Relaxed structures from a DFT study of Mn at the (10-13)[1-210] symmetric tilt grain boundary in hcp Ru

They can include metastable forms and reference structures, such as a clean host or a free molecule. Learned potentials proposed many of the starting structures, and made any amorphous part.

A bicrystal and its third vector (MnRu131, net moment 2.5 μB), relaxed in r2SCAN:
132
Lattice="8.1123 0 0 4.0562 8.2173 -0.0021 0 -0.0067 26.9518" pbc="T T T"
Ru 2.028 3.549 -0.002
Ru 4.732 3.549 -0.002
Ru 7.436 3.55 -0.003
Ru 4.732 7.322 0
Ru 7.436 7.322 0.001
Ru 10.14 7.322 -0.001
Ru 2.028 1.071 1.258
Ru 4.732 1.071 1.258
Ru 7.436 1.071 1.258
Ru 3.38 5.484 1.336
Ru 6.085 5.486 1.334
Ru 8.788 5.486 1.334
Ru 3.38 3.082 2.324
Ru 6.084 3.081 2.326
Ru 8.789 3.081 2.326
Ru 4.732 7.542 2.619
Ru 7.436 7.541 2.621
Ru 10.141 7.542 2.619
Ru 4.731 5.1 3.574
Ru 7.436 5.099 3.577
Ru 10.141 5.1 3.574
Ru 2.028 1.347 3.841
Ru 4.732 1.347 3.841
Ru 7.436 1.345 3.843
Ru 6.083 7.103 4.82
Ru 8.789 7.103 4.82
Ru 11.492 7.102 4.821
Ru 3.38 3.33 5.015
Ru 6.084 3.339 5.001
Ru 8.788 3.339 5.001
Ru 0.676 0.89 6.039
Ru 3.38 0.889 6.039
Ru 6.084 0.89 6.039
Ru 4.732 5.332 6.228
Ru 7.436 5.33 6.231
Ru 10.14 5.332 6.228
Ru 2.028 2.893 7.248
Ru 4.733 2.893 7.248
Ru 7.436 2.889 7.246
Ru 6.083 7.329 7.441
Ru 8.79 7.329 7.441
Ru 11.492 7.323 7.453
Ru 3.38 4.877 8.481
Ru 6.086 4.885 8.476
Ru 8.787 4.885 8.476
Ru 0.678 1.115 8.654
Ru 3.38 1.114 8.671
Ru 6.082 1.115 8.654
Ru 4.739 6.875 9.642
Ru 10.134 6.875 9.642
Ru 7.436 6.886 9.658
Ru 2.024 3.127 9.894
Ru 4.736 3.127 9.894
Ru 7.436 3.121 9.905
Ru 2.028 0.683 10.852
Ru 4.732 0.683 10.852
Ru 7.436 0.681 10.853
Ru 6.075 5.127 11.148
Ru 8.798 5.127 11.148
Ru 3.38 5.127 11.157
Ru 3.38 2.709 12.146
Ru 6.086 2.727 12.145
Ru 8.786 2.727 12.145
Ru 4.708 7.143 12.215
Mn 7.436 7.088 12.238
Ru 10.165 7.143 12.215
Ru 2.023 0.893 13.481
Ru 4.738 0.893 13.481
Ru 7.436 0.889 13.471
Ru 4.734 4.665 13.473
Ru 7.436 4.654 13.499
Ru 10.139 4.665 13.473
Ru 4.738 7.134 14.728
Ru 7.436 7.133 14.734
Ru 10.134 7.134 14.728
Ru 3.38 2.719 14.806
Ru 6.079 2.715 14.805
Ru 8.793 2.715 14.805
Ru 3.38 5.121 15.798
Ru 6.084 5.121 15.795
Ru 8.788 5.121 15.795
Ru 2.027 0.665 16.09
Ru 4.733 0.665 16.09
Ru 7.436 0.663 16.092
Ru 7.436 3.105 17.046
Ru 2.029 3.107 17.053
Ru 4.731 3.107 17.053
Ru 4.731 6.863 17.315
Ru 7.436 6.865 17.308
Ru 10.141 6.863 17.315
Ru 0.677 1.103 18.292
Ru 3.38 1.106 18.292
Ru 6.083 1.103 18.292
Ru 3.38 4.87 18.478
Ru 6.086 4.868 18.474
Ru 8.787 4.868 18.474
Ru 6.085 7.311 19.504
Ru 8.787 7.311 19.504
Ru 11.492 7.312 19.506
Ru 2.027 2.876 19.703
Ru 4.733 2.876 19.703
Ru 7.436 2.877 19.705
Ru 4.732 5.318 20.723
Ru 7.436 5.316 20.721
Ru 10.14 5.318 20.723
Ru 0.676 0.88 20.918
Ru 3.38 0.88 20.918
Ru 6.084 0.88 20.918
Ru 3.38 3.325 21.95
Ru 6.084 3.324 21.95
Ru 8.788 3.324 21.95
Ru 6.084 7.089 22.13
Ru 8.789 7.089 22.13
Ru 11.492 7.089 22.132
Ru 2.028 1.33 23.11
Ru 4.732 1.33 23.11
Ru 7.436 1.331 23.11
Ru 4.733 5.085 23.375
Ru 7.436 5.086 23.376
Ru 10.14 5.085 23.375
Ru 4.732 7.528 24.333
Ru 7.436 7.528 24.331
Ru 10.14 7.528 24.333
Ru 3.38 3.068 24.626
Ru 6.084 3.069 24.627
Ru 8.788 3.069 24.627
Ru 3.38 5.472 25.62
Ru 6.083 5.472 25.62
Ru 8.789 5.472 25.62
Ru 2.028 1.057 25.695
Ru 4.731 1.057 25.695
Ru 7.436 1.057 25.695

A bicrystal and its third vector (MnRu87, net moment 2.2 μB), relaxed in r2SCAN:
88
Lattice="5.4082 0 0 1.352 8.2173 -0.0026 -0.0002 -0.0086 26.944" pbc="T T T"
Ru 2.028 3.548 -0.001
Ru 4.732 3.548 0
Ru 2.031 7.322 0.002
Ru 4.732 7.321 0.002
Ru 2.029 1.071 1.259
Ru 4.733 1.073 1.258
Ru 3.381 5.485 1.336
Ru 6.086 5.486 1.333
Ru 0.677 3.083 2.329
Ru 3.381 3.083 2.328
Ru 2.028 7.542 2.62
Ru 4.733 7.542 2.621
Ru 2.03 5.1 3.575
Ru 4.733 5.101 3.574
Ru 2.028 1.347 3.843
Ru 4.734 1.346 3.843
Ru 3.381 7.101 4.82
Ru 6.085 7.102 4.82
Ru 0.676 3.339 5.002
Ru 3.38 3.331 5.015
Ru 0.676 0.888 6.045
Ru 3.381 0.889 6.041
Ru 2.029 5.332 6.229
Ru 4.732 5.333 6.23
Ru 2.029 2.894 7.248
Ru 4.732 2.893 7.247
Ru 3.378 7.329 7.445
Ru 6.086 7.327 7.446
Ru 3.381 4.88 8.484
Ru 6.084 4.888 8.474
Ru 0.676 1.118 8.654
Ru 3.38 1.114 8.67
Ru 2.03 6.878 9.647
Ru 4.731 6.886 9.658
Ru 2.028 3.132 9.898
Ru 4.732 3.124 9.894
Ru 2.03 0.688 10.851
Ru 4.731 0.684 10.851
Ru 3.369 5.117 11.15
Ru 6.095 5.124 11.145
Ru 0.675 2.728 12.144
Ru 3.38 2.704 12.148
Ru 2.029 7.135 12.218
Mn 4.733 7.094 12.227
Ru 2.013 0.895 13.479
Ru 4.745 0.894 13.479
Ru 2.028 4.668 13.466
Ru 4.733 4.656 13.497
Ru 2.027 7.131 14.722
Ru 4.732 7.126 14.728
Ru 0.678 2.71 14.8
Ru 3.377 2.712 14.801
Ru 3.38 5.115 15.791
Ru 6.083 5.118 15.793
Ru 2.028 0.66 16.087
Ru 4.732 0.663 16.086
Ru 2.029 3.102 17.047
Ru 4.73 3.105 17.046
Ru 2.028 6.863 17.312
Ru 4.732 6.864 17.304
Ru 0.675 1.102 18.285
Ru 3.38 1.104 18.287
Ru 3.381 4.867 18.472
Ru 6.083 4.866 18.47
Ru 3.381 7.308 19.499
Ru 6.083 7.308 19.5
Ru 2.028 2.874 19.699
Ru 4.733 2.874 19.699
Ru 2.028 5.315 20.717
Ru 4.732 5.315 20.719
Ru 0.676 0.878 20.912
Ru 3.381 0.877 20.912
Ru 0.676 3.321 21.945
Ru 3.38 3.322 21.946
Ru 3.38 7.086 22.127
Ru 6.085 7.085 22.126
Ru 2.028 1.326 23.104
Ru 4.732 1.327 23.105
Ru 2.028 5.081 23.37
Ru 4.733 5.081 23.37
Ru 2.028 7.524 24.327
Ru 4.732 7.525 24.327
Ru 0.677 3.067 24.621
Ru 3.381 3.067 24.621
Ru 3.38 5.468 25.616
Ru 6.085 5.469 25.616
Ru 2.029 1.055 25.69
Ru 4.733 1.056 25.691

A bicrystal and its third vector (MnRu43, net moment 2.7 μB), relaxed in r2SCAN:
44
Lattice="2.7041 0 0 -1.3521 8.2173 -0.0067 0 -0.0219 26.9296" pbc="T T T"
Ru 2.028 3.551 -0.005
Ru -0.676 7.325 0.002
Ru 2.029 1.076 1.258
Ru 0.677 5.489 1.335
Ru 0.677 3.086 2.329
Ru -0.675 7.546 2.619
Ru -0.675 5.105 3.572
Ru 2.029 1.351 3.841
Ru 0.676 7.104 4.819
Ru 0.677 3.337 5.011
Ru 0.677 0.888 6.046
Ru -0.676 5.335 6.228
Ru 2.028 2.899 7.244
Ru 0.677 7.331 7.445
Ru 0.676 4.888 8.481
Ru 0.676 1.116 8.661
Ru -0.676 6.892 9.663
Ru 2.028 3.137 9.886
Ru 2.028 0.692 10.839
Ru 0.676 5.108 11.149
Ru 0.676 2.697 12.141
Mn -0.675 7.081 12.211
Ru 2.029 0.872 13.47
Ru -0.676 4.64 13.488
Ru -0.675 7.104 14.708
Ru 0.676 2.678 14.786
Ru 0.676 5.084 15.777
Ru 2.029 0.635 16.072
Ru 2.028 3.077 17.034
Ru -0.676 6.84 17.289
Ru 0.677 1.078 18.272
Ru 0.676 4.841 18.457
Ru 0.676 7.28 19.483
Ru 2.029 2.849 19.685
Ru -0.676 5.29 20.706
Ru 0.676 0.853 20.898
Ru 0.677 3.297 21.932
Ru 0.676 7.06 22.11
Ru 2.029 1.3 23.089
Ru -0.676 5.056 23.356
Ru -0.676 7.501 24.311
Ru 0.676 3.044 24.607
Ru 0.676 5.445 25.603
Ru 2.028 1.031 25.676
